Relaxed structures: Cmcm YSi(010) on R-3c Al2O3(01-12)

6 cells of YSi(010) on 4 of Al2O3(01-12), with [20-1] along [2-1-10]; the film is strained by +1.3% and −2.6% in the plane and +0.3% along its normal. The learned potential PET-MAD placed the film on the substrate, for up to three pairs of terminations. DFT then relaxed up to 6 Å on each side of the interface, with the rest of the substrate held and the rest of the film rigid, and the same atoms of each slab alone.

The interface (80 Al, 120 O, 36 Si and 36 Y atoms), relaxed in r2SCAN+rVV10:
272
Lattice="-9.4981 0 0 -4.7491 -10.229 0 0 0 44.8" pbc="T T F"
O -11.106 -9.212 6.618
O -6.357 -9.212 6.618
O -10.264 -6.654 6.62
O -5.515 -6.654 6.62
O -11.106 -4.097 6.618
O -6.357 -4.097 6.618
O -5.515 -1.54 6.62
O -0.766 -1.54 6.62
Al -9.633 -10.106 7.027
Al -4.884 -10.106 7.027
Al -11.737 -7.549 7.027
Al -6.988 -7.549 7.027
Al -9.633 -4.992 7.027
Al -4.884 -4.992 7.027
Al -6.988 -2.434 7.027
Al -2.239 -2.434 7.027
O -13.317 -8.632 7.533
O -8.568 -8.632 7.533
O -8.053 -6.075 7.533
O -3.304 -6.075 7.533
O -8.568 -3.517 7.533
O -3.819 -3.517 7.533
O -8.053 -0.961 7.533
O -3.304 -0.961 7.533
Al -11.89 -9.755 8.308
Al -7.141 -9.755 8.308
Al -9.48 -7.197 8.309
Al -4.731 -7.197 8.309
Al -7.141 -4.64 8.308
Al -2.392 -4.64 8.308
Al -9.48 -2.083 8.309
Al -4.731 -2.083 8.309
O -11.137 -7.938 8.758
O -6.388 -7.938 8.758
O -10.233 -5.38 8.758
O -5.484 -5.38 8.758
O -6.388 -2.823 8.758
O -1.639 -2.823 8.758
O -5.484 -0.265 8.758
O -0.735 -0.265 8.758
O -12.609 -9.668 10.034
O -7.86 -9.668 10.034
O -8.762 -7.111 10.035
O -4.013 -7.111 10.035
O -7.86 -4.553 10.034
O -3.111 -4.553 10.034
O -8.762 -1.997 10.035
O -4.013 -1.997 10.035
Al -11.872 -7.881 10.42
Al -7.122 -7.881 10.42
Al -9.499 -5.324 10.421
Al -4.75 -5.324 10.421
Al -7.122 -2.767 10.42
Al -2.373 -2.767 10.42
Al -9.499 -0.209 10.421
Al -4.75 -0.209 10.421
O -10.418 -8.996 11.128
O -5.669 -8.996 11.128
O -10.953 -6.438 11.128
O -6.203 -6.438 11.128
O -10.418 -3.881 11.128
O -5.669 -3.881 11.128
O -6.203 -1.324 11.128
O -1.454 -1.324 11.128
Al -11.873 -10.111 11.836
Al -7.124 -10.111 11.836
Al -9.498 -7.553 11.836
Al -4.749 -7.553 11.836
Al -7.124 -4.996 11.836
Al -2.375 -4.996 11.836
Al -9.498 -2.439 11.836
Al -4.749 -2.439 11.836
O -12.6 -8.32 12.191
O -7.851 -8.32 12.191
O -8.771 -5.763 12.191
O -4.022 -5.763 12.191
O -7.851 -3.206 12.191
O -3.102 -3.206 12.191
O -8.771 -0.649 12.191
O -4.022 -0.649 12.191
O -11.145 -10.023 13.537
O -6.396 -10.023 13.537
O -10.225 -7.466 13.537
O -5.476 -7.466 13.537
O -11.145 -4.909 13.537
O -6.396 -4.909 13.537
O -10.225 -2.352 13.537
O -5.476 -2.352 13.537
Al -11.873 -8.233 13.892
Al -7.124 -8.233 13.892
Al -9.498 -5.676 13.892
Al -4.749 -5.676 13.892
Al -7.124 -3.119 13.892
Al -2.375 -3.119 13.892
Al -9.498 -0.561 13.892
Al -4.749 -0.561 13.892
O -13.327 -9.348 14.6
O -8.578 -9.348 14.6
O -8.044 -6.791 14.6
O -3.295 -6.791 14.6
O -8.578 -4.234 14.6
O -3.829 -4.234 14.6
O -8.044 -1.676 14.6
O -3.295 -1.676 14.6
Al -9.498 -7.906 15.308
Al -4.749 -7.906 15.308
Al -11.873 -5.348 15.308
Al -7.124 -5.348 15.308
Al -9.498 -2.791 15.308
Al -4.749 -2.791 15.308
Al -7.124 -0.234 15.308
Al -2.374 -0.234 15.308
O -11.145 -8.673 15.663
O -6.396 -8.673 15.663
O -10.225 -6.116 15.663
O -5.476 -6.116 15.663
O -11.145 -3.558 15.663
O -6.396 -3.558 15.663
O -5.476 -1.001 15.663
O -0.727 -1.001 15.663
O -8.771 -7.818 17.009
O -4.022 -7.818 17.009
O -7.851 -5.261 17.009
O -3.102 -5.261 17.009
O -8.771 -2.704 17.009
O -4.022 -2.704 17.009
O -7.851 -0.147 17.009
O -3.102 -0.147 17.009
Al -11.873 -8.586 17.364
Al -7.124 -8.586 17.364
Al -9.498 -6.028 17.364
Al -4.749 -6.028 17.364
Al -7.124 -3.471 17.364
Al -2.375 -3.471 17.364
Al -9.498 -0.914 17.364
Al -4.749 -0.914 17.364
O -1.46 -2.03 18.048
O -10.42 -9.697 18.064
O -5.673 -9.696 18.065
O -10.948 -7.146 18.078
O -6.201 -7.146 18.077
O -10.416 -4.593 18.061
O -5.663 -4.587 18.061
O -6.206 -2.026 18.059
Al -9.489 -3.158 18.746
Al -2.384 -0.585 18.741
Al -9.505 -8.256 18.794
Al -4.767 -8.249 18.815
Al -11.862 -5.712 18.809
Al -7.117 -5.709 18.793
Al -4.734 -3.156 18.761
Al -7.133 -0.576 18.756
O -12.616 -9.012 19.149
O -7.841 -3.916 19.145
O -8.774 -1.354 19.127
O -4.022 -1.353 19.13
O -7.861 -9.026 19.157
O -8.759 -6.483 19.174
O -4.01 -6.473 19.184
O -3.103 -3.934 19.172
O -10.233 -3.093 20.401
O -5.455 -3.053 20.441
O -6.425 -0.501 20.425
O -1.66 -0.53 20.405
O -10.234 -8.2 20.492
O -5.48 -8.199 20.52
O -11.116 -5.633 20.504
O -6.352 -5.618 20.462
Al -7.053 -3.852 20.842
Al -9.515 -1.25 20.813
Al -4.807 -1.259 20.803
Al -11.951 -8.866 20.872
Al -7.135 -8.93 20.869
Al -9.488 -6.429 20.904
Al -4.69 -6.41 20.935
Al -2.352 -3.912 20.89
O -8.038 -2.403 21.538
O -13.385 -10.068 21.567
O -8.627 -10.111 21.576
O -8.508 -4.957 21.592
O -3.318 -2.42 21.567
O -8.025 -7.526 21.668
O -12.757 -7.441 21.674
O -3.76 -4.925 21.757
Al -9.478 -3.467 22.041
Al -2.32 -1.01 22.041
Al -7.148 -0.868 22.102
Al -4.765 -3.389 22.214
Al -9.631 -8.695 22.269
Al -7.038 -5.995 22.257
Al -4.925 -8.609 22.48
Al -11.734 -6.038 22.514
O -10.298 -1.841 22.523
O -6.496 -9.562 22.598
O -11.254 -9.428 22.582
O -5.487 -6.817 22.589
O -10.947 -4.324 22.631
O -6.24 -4.309 22.594
O -5.609 -1.735 22.563
O -10.143 -6.926 22.664
Y -5.011 -5.415 24.534
Y -12.461 -8.774 24.758
Y -8.861 -6.934 24.767
Y -10.462 -3.487 24.767
Y -6.253 -1.929 24.792
Y -2.164 -0.002 24.819
Si -3.597 -2.699 25.349
Si -11.645 -6.114 25.411
Si -7.667 -4.419 25.431
Si -9.745 -9.542 25.476
Si -8.987 -1.007 25.475
Si -5.914 -7.803 25.605
Si -10.674 -7.829 27.007
Si -2.847 -4.399 26.968
Si -4.292 -1.034 27.036
Si -5.065 -9.524 27.088
Si -6.791 -6.097 27.091
Si -8.312 -2.704 27.071
Y -7.901 -8.668 27.745
Y -3.985 -6.942 27.71
Y -9.557 -5.245 27.705
Y -5.567 -3.58 27.684
Y -1.563 -1.855 27.729
Y -7.049 -0.172 27.738
Y -5.147 -9.527 30.024
Y -10.687 -7.823 30.024
Y -6.73 -6.118 30.024
Y -2.772 -4.413 30.024
Y -8.313 -2.708 30.024
Y -4.355 -1.003 30.024
Si -7.915 -8.676 30.711
Si -3.958 -6.971 30.711
Si -9.498 -5.266 30.711
Si -5.541 -3.562 30.711
Si -1.583 -1.857 30.711
Si -7.124 -0.152 30.711
Si -12.664 -8.675 32.31
Si -8.707 -6.971 32.31
Si -4.749 -5.266 32.31
Si -10.29 -3.561 32.31
Si -6.332 -1.856 32.31
Si -2.375 -0.151 32.31
Y -9.895 -9.527 32.999
Y -5.937 -7.822 32.999
Y -11.478 -6.117 32.999
Y -7.52 -4.412 32.999
Y -3.562 -2.708 32.999
Y -9.103 -1.003 32.999
Y -12.666 -8.674 35.288
Y -8.708 -6.969 35.288
Y -4.751 -5.264 35.288
Y -10.291 -3.559 35.288
Y -6.334 -1.854 35.288
Y -2.376 -0.149 35.288
Si -9.895 -9.525 35.998
Si -5.938 -7.82 35.998
Si -11.478 -6.115 35.998
Si -7.521 -4.41 35.998
Si -3.563 -2.705 35.998
Si -9.104 -1.001 35.998
Si -5.146 -9.523 37.576
Si -10.687 -7.819 37.576
Si -6.729 -6.114 37.576
Si -2.772 -4.409 37.576
Si -8.312 -2.704 37.576
Si -4.354 -0.999 37.576
Y -7.915 -8.67 38.193
Y -3.958 -6.966 38.193
Y -9.498 -5.261 38.193
Y -5.541 -3.556 38.193
Y -1.583 -1.851 38.193
Y -7.124 -0.146 38.193

The strained slab of Cmcm YSi(010) alone (36 Si and 36 Y atoms), relaxed in r2SCAN+rVV10:
72
Lattice="-9.4981 0 0 -4.7491 -10.229 0 0 0 26.88" pbc="T T F"
Y -12.655 -8.66 6.765
Y -8.697 -6.955 6.765
Y -4.74 -5.25 6.765
Y -10.281 -3.546 6.765
Y -6.323 -1.841 6.765
Y -2.365 -0.136 6.765
Si -9.885 -9.513 7.353
Si -5.927 -7.808 7.353
Si -11.468 -6.103 7.353
Si -7.51 -4.398 7.353
Si -3.553 -2.693 7.353
Si -9.093 -0.989 7.353
Si -5.136 -9.513 8.961
Si -10.677 -7.808 8.961
Si -6.719 -6.103 8.961
Si -2.762 -4.398 8.961
Si -8.302 -2.693 8.961
Si -4.345 -0.989 8.961
Y -7.906 -8.661 9.641
Y -3.949 -6.956 9.641
Y -9.489 -5.251 9.641
Y -5.532 -3.546 9.641
Y -1.574 -1.841 9.641
Y -7.114 -0.137 9.641
Y -5.136 -9.514 11.953
Y -10.677 -7.81 11.953
Y -6.719 -6.105 11.953
Y -2.762 -4.4 11.953
Y -8.302 -2.695 11.953
Y -4.345 -0.99 11.953
Si -7.905 -8.663 12.64
Si -3.947 -6.958 12.64
Si -9.488 -5.253 12.64
Si -5.53 -3.549 12.64
Si -1.573 -1.844 12.64
Si -7.113 -0.139 12.64
Si -12.654 -8.662 14.24
Si -8.696 -6.958 14.24
Si -4.739 -5.253 14.24
Si -10.279 -3.548 14.24
Si -6.322 -1.843 14.24
Si -2.364 -0.138 14.24
Y -9.884 -9.514 14.928
Y -5.926 -7.809 14.928
Y -11.467 -6.104 14.928
Y -7.51 -4.399 14.928
Y -3.552 -2.695 14.928
Y -9.092 -0.99 14.928
Y -12.655 -8.661 17.218
Y -8.698 -6.956 17.218
Y -4.74 -5.251 17.218
Y -10.281 -3.546 17.218
Y -6.323 -1.841 17.218
Y -2.366 -0.136 17.218
Si -9.885 -9.512 17.927
Si -5.927 -7.807 17.927
Si -11.468 -6.102 17.927
Si -7.51 -4.397 17.927
Si -3.553 -2.692 17.927
Si -9.093 -0.988 17.927
Si -5.136 -9.51 19.506
Si -10.676 -7.805 19.506
Si -6.719 -6.101 19.506
Si -2.761 -4.396 19.506
Si -8.302 -2.691 19.506
Si -4.344 -0.986 19.506
Y -7.905 -8.657 20.122
Y -3.947 -6.953 20.122
Y -9.488 -5.248 20.122
Y -5.53 -3.543 20.122
Y -1.573 -1.838 20.122
Y -7.113 -0.133 20.122
